Relaxed crystal structures

RbPtP (P-6m2), relaxed in r2SCAN+rVV10:
{"group": "P-6m2", "cell": {"a": 3.963, "c": 5.531}, "sites": [["Rb", "1a", 0, 0, 0], ["Pt", "1d", "1/3", "2/3", 0.5], ["P", "1f", "2/3", "1/3", 0.5]]}

SrPtP (P-6m2), relaxed in r2SCAN+rVV10:
{"group": "P-6m2", "cell": {"a": 4.086, "c": 4.509}, "sites": [["Sr", "1a", 0, 0, 0], ["Pt", "1d", "1/3", "2/3", 0.5], ["P", "1f", "2/3", "1/3", 0.5]]}

SrIrP (P-6m2), relaxed in r2SCAN+rVV10:
{"group": "P-6m2", "cell": {"a": 3.982, "c": 4.675}, "sites": [["Sr", "1a", 0, 0, 0], ["Ir", "1d", "1/3", "2/3", 0.5], ["P", "1f", "2/3", "1/3", 0.5]]}

SrRhP (P-6m2), relaxed in r2SCAN+rVV10:
{"group": "P-6m2", "cell": {"a": 4.008, "c": 4.582}, "sites": [["Sr", "1a", 0, 0, 0], ["Rh", "1d", "1/3", "2/3", 0.5], ["P", "1f", "2/3", "1/3", 0.5]]}

SrRhP (P63/mmc), relaxed in r2SCAN+rVV10:
{"group": "P6_3/mmc", "cell": {"a": 3.999, "c": 9.187}, "sites": [["Sr", "2a", 0, 0, 0], ["Rh", "2c", "1/3", "2/3", 0.25], ["P", "2d", "1/3", "2/3", 0.75]]}

CsRhP (P63/mmc), relaxed in r2SCAN+rVV10:
{"group": "P6_3/mmc", "cell": {"a": 3.903, "c": 11.895}, "sites": [["Cs", "2a", 0, 0, 0], ["Rh", "2c", "1/3", "2/3", 0.25], ["P", "2d", "1/3", "2/3", 0.75]]}

KCuP (P63/mmc), relaxed in r2SCAN+rVV10:
{"group": "P6_3/mmc", "cell": {"a": 3.866, "c": 10.293}, "sites": [["K", "2a", 0, 0, 0], ["Cu", "2c", "1/3", "2/3", 0.25], ["P", "2d", "1/3", "2/3", 0.75]]}

RbAgP (P63/mmc), relaxed in r2SCAN+rVV10:
{"group": "P6_3/mmc", "cell": {"a": 4.204, "c": 10.68}, "sites": [["Rb", "2a", 0, 0, 0], ["Ag", "2c", "1/3", "2/3", 0.25], ["P", "2d", "1/3", "2/3", 0.75]]}

CaRhP (P63/mmc), relaxed in r2SCAN+rVV10:
{"group": "P6_3/mmc", "cell": {"a": 3.94, "c": 8.594}, "sites": [["Ca", "2a", 0, 0, 0], ["Rh", "2c", "1/3", "2/3", 0.25], ["P", "2d", "1/3", "2/3", 0.75]]}

RbPtP (P63/mmc), relaxed in r2SCAN+rVV10:
{"group": "P6_3/mmc", "cell": {"a": 3.963, "c": 11.045}, "sites": [["Rb", "2a", 0, 0, 0], ["Pt", "2c", "1/3", "2/3", 0.25], ["P", "2d", "1/3", "2/3", 0.75]]}

SrRhP (P63/mmc), relaxed in PBEsol:
{"group": "P6_3/mmc", "cell": {"a": 3.98, "c": 9.149}, "sites": [["Sr", "2a", 0, 0, 0], ["Rh", "2c", "1/3", "2/3", 0.25], ["P", "2d", "1/3", "2/3", 0.75]]}

LaRuP (P63/mmc), relaxed in PBEsol:
{"group": "P6_3/mmc", "cell": {"a": 4.038, "c": 8.473}, "sites": [["La", "2a", 0, 0, 0], ["Ru", "2c", "1/3", "2/3", 0.25], ["P", "2d", "1/3", "2/3", 0.75]]}

AcRuP (P63/mmc), relaxed in r2SCAN+rVV10:
{"group": "P6_3/mmc", "cell": {"a": 4.1, "c": 9.02}, "sites": [["Ac", "2a", 0, 0, 0], ["Ru", "2c", "1/3", "2/3", 0.25], ["P", "2d", "1/3", "2/3", 0.75]]}

LaRhP (P63/mmc), relaxed in PBEsol:
{"group": "P6_3/mmc", "cell": {"a": 4.086, "c": 8.293}, "sites": [["La", "2a", 0, 0, 0], ["Rh", "2c", "1/3", "2/3", 0.25], ["P", "2d", "1/3", "2/3", 0.75]]}

AcRhP (P63/mmc), relaxed in r2SCAN+rVV10:
{"group": "P6_3/mmc", "cell": {"a": 4.171, "c": 8.728}, "sites": [["Ac", "2a", 0, 0, 0], ["Rh", "2c", "1/3", "2/3", 0.25], ["P", "2d", "1/3", "2/3", 0.75]]}

ThRuP (P63/mmc), relaxed in PBEsol:
{"group": "P6_3/mmc", "cell": {"a": 4.11, "c": 7.82}, "sites": [["Th", "2a", 0, 0, 0], ["Ru", "2c", "1/3", "2/3", 0.25], ["P", "2d", "1/3", "2/3", 0.75]]}

ThRuP (P63/mmc), relaxed in r2SCAN+rVV10:
{"group": "P6_3/mmc", "cell": {"a": 4.124, "c": 7.938}, "sites": [["Th", "2a", 0, 0, 0], ["Ru", "2c", "1/3", "2/3", 0.25], ["P", "2d", "1/3", "2/3", 0.75]]}

ThRuP (P-6m2), relaxed in r2SCAN+rVV10:
{"group": "P-6m2", "cell": {"a": 4.141, "c": 3.964}, "sites": [["Th", "1a", 0, 0, 0], ["Ru", "1d", "1/3", "2/3", 0.5], ["P", "1f", "2/3", "1/3", 0.5]]}

PaTcP (P63/mmc), relaxed in PBEsol:
{"group": "P6_3/mmc", "cell": {"a": 4.146, "c": 7.091}, "sites": [["Pa", "2a", 0, 0, 0], ["Tc", "2c", "1/3", "2/3", 0.25], ["P", "2d", "1/3", "2/3", 0.75]]}

PaRhP (P63/mmc), relaxed in r2SCAN+rVV10:
{"group": "P6_3/mmc", "cell": {"a": 4.073, "c": 7.594}, "sites": [["Pa", "2a", 0, 0, 0], ["Rh", "2c", "1/3", "2/3", 0.25], ["P", "2d", "1/3", "2/3", 0.75]]}

PaTcP (P63/mmc), relaxed in r2SCAN+rVV10:
{"group": "P6_3/mmc", "cell": {"a": 4.152, "c": 7.221}, "sites": [["Pa", "2a", 0, 0, 0], ["Tc", "2c", "1/3", "2/3", 0.25], ["P", "2d", "1/3", "2/3", 0.75]]}
